Relaxed structures from a DFT study of one impact of a neutral 15 eV Ar atom on bare Si(100), with buckled dimers (p(2×2)); incident along the normal, aimed at a point 0.1 Å from the highest Si atom, on a line that passes 0.10 Å from Si at the top and 1.82 Å from Si 1.4 Å below the top

They can include metastable forms, forms that only their symmetry keeps from distorting, and reference structures, such as a clean host or a free molecule. Many lattices were held, and may come from another functional. Learned potentials proposed many of the starting structures, and made any amorphous part.

A slab after an impact (32 H and 144 Si atoms, net moment 2 μB), relaxed in r2SCAN with the first 64 atoms held:
176
Lattice="10.8715 10.8715 0 -10.8715 10.8715 0 0 0 25.9" pbc="T T F"
H -1.903 3.509 2
H 3.515 3.532 2.007
H -0.791 4.62 2
H 4.622 4.638 2.007
H -4.622 6.233 2.007
H 0.791 6.251 2
H -3.515 7.339 2.007
H 1.903 7.362 2
H -7.338 8.945 2
H 3.533 8.945 2
H -1.92 8.968 2.007
H 8.951 8.968 2.007
H -6.227 10.056 2
H -0.814 10.074 2.007
H 4.644 10.056 2
H 10.057 10.074 2.007
H -10.057 11.669 2.007
H -4.644 11.687 2
H 0.814 11.669 2.007
H 6.227 11.687 2
H -8.951 12.775 2.007
H -3.533 12.798 2
H 1.92 12.775 2.007
H 7.338 12.798 2
H -1.903 14.381 2
H 3.515 14.404 2.007
H -0.791 15.492 2
H 4.621 15.51 2.007
H -4.622 17.105 2.007
H 0.791 17.123 2
H -3.515 18.211 2.007
H 1.903 18.234 2
Si 0 0 2.928
Si -2.718 2.718 2.928
Si 2.718 2.718 2.928
Si -5.436 5.436 2.928
Si 0 5.436 2.928
Si 5.436 5.436 2.928
Si -8.154 8.154 2.928
Si -2.718 8.154 2.928
Si 2.718 8.154 2.928
Si 8.154 8.154 2.928
Si -5.436 10.872 2.928
Si 0 10.872 2.928
Si 5.436 10.872 2.928
Si -2.718 13.589 2.928
Si 2.718 13.589 2.928
Si 0 16.307 2.928
Si -1.359 1.359 4.287
Si -4.077 4.077 4.287
Si 1.359 4.077 4.287
Si -6.795 6.795 4.287
Si -1.359 6.795 4.287
Si 4.077 6.795 4.287
Si -9.513 9.513 4.287
Si -4.077 9.513 4.287
Si 1.359 9.513 4.287
Si 6.795 9.513 4.287
Si -6.795 12.231 4.287
Si -1.359 12.231 4.287
Si 4.077 12.231 4.287
Si -4.077 14.948 4.287
Si 1.359 14.948 4.287
Si -1.359 17.666 4.287
Si -2.726 5.444 5.615
Si 2.72 5.434 5.647
Si -5.437 8.156 5.647
Si -0.011 8.161 5.608
Si -8.15 10.869 5.617
Si -2.714 10.868 5.646
Si 2.726 10.873 5.635
Si -5.421 13.574 5.607
Si 5.444 13.566 5.642
Si -2.729 16.338 5.649
Si -0.014 19.028 5.644
Si -0.003 2.72 5.652
Si 5.436 8.16 5.669
Si 8.156 10.865 5.669
Si -0.004 13.594 5.651
Si 2.723 16.305 5.652
Si -1.39 4.098 6.974
Si -4.055 6.79 6.984
Si 1.326 6.817 6.957
Si -6.81 9.529 6.982
Si -1.347 9.495 6.983
Si 4.075 9.535 7.02
Si -9.488 12.214 6.979
Si -4.077 12.249 6.981
Si 1.373 12.217 6.988
Si 6.768 12.197 7.04
Si -6.756 14.92 6.955
Si 4.103 14.93 6.987
Si -1.375 14.977 6.985
Si 1.351 17.689 6.987
Si -1.368 20.365 7.046
Si 6.822 6.838 7.059
Si -5.399 5.418 8.328
Si -0.063 5.499 8.309
Si -2.696 8.139 8.341
Si -8.164 8.175 8.34
Si 2.669 8.174 8.314
Si -10.803 10.822 8.341
Si 0.027 10.834 8.328
Si -5.448 10.893 8.315
Si -8.105 13.566 8.312
Si -2.72 13.605 8.334
Si 2.731 13.582 8.331
Si 8.113 13.623 8.333
Si -5.376 16.235 8.321
Si -0.023 16.343 8.329
Si 8.151 8.202 8.517
Si 5.41 10.857 8.467
Si -1.252 1.441 9.529
Si 1.362 4.117 9.51
Si 3.979 6.654 9.497
Si -6.779 6.792 9.606
Si -4.081 9.523 9.605
Si -1.343 12.216 9.604
Si 1.35 14.962 9.606
Si -6.776 12.227 9.743
Si -4.057 4.105 9.775
Si -1.368 6.822 9.795
Si -9.48 9.498 9.803
Si 1.344 9.495 9.77
Si 4.041 12.259 9.791
Si -4.045 14.922 9.785
Si -1.335 17.658 9.8
Si 6.647 9.448 9.942
Si 0.054 2.808 10.838
Si 2.627 5.435 10.881
Si -5.427 8.156 10.92
Si -2.714 10.871 10.918
Si 0.013 13.579 10.916
Si 2.722 16.312 10.913
Si 5.22 7.843 10.983
Si 2.67 10.887 11.144
Si -5.39 13.53 11.144
Si 5.393 13.671 11.136
Si -2.723 5.466 11.192
Si -0.011 8.169 11.202
Si -8.08 10.849 11.155
Si -2.657 16.249 11.174
Si 0.057 18.981 11.189
Si 8.668 11.336 11.364
Si 1.347 1.458 12.293
Si 4.048 4.127 12.307
Si 4.075 9.415 12.328
Si -1.178 4.103 12.379
Si 1.384 6.689 12.436
Si -4.225 6.811 12.449
Si -1.37 9.667 12.443
Si 6.35 9.999 12.36
Si 1.204 12.225 12.444
Si -1.176 14.919 12.45
Si 4.065 15.126 12.445
Si -6.62 9.503 12.453
Si -4.06 12.063 12.452
Si 6.758 12.274 12.455
Si 1.389 17.494 12.457
Si -3.945 17.747 12.463
Si -1.445 20.251 12.509
Si 1.963 3.544 13.122
Si 4.869 6.138 13.065
Si -7.441 7.456 13.136
Si -3.415 8.859 13.139
Si -2.012 12.882 13.132
Si 2.028 14.274 13.122
Si -2.125 2.161 13.256
Si 10.329 11.375 13.261
Si 3.196 7.672 13.583
Si 7.621 8.665 13.813
Si 0.399 5.071 13.881
Si -5.881 5.899 13.894
Si -4.974 10.417 13.903
Si -0.458 11.322 13.885
Si 0.476 15.833 13.893
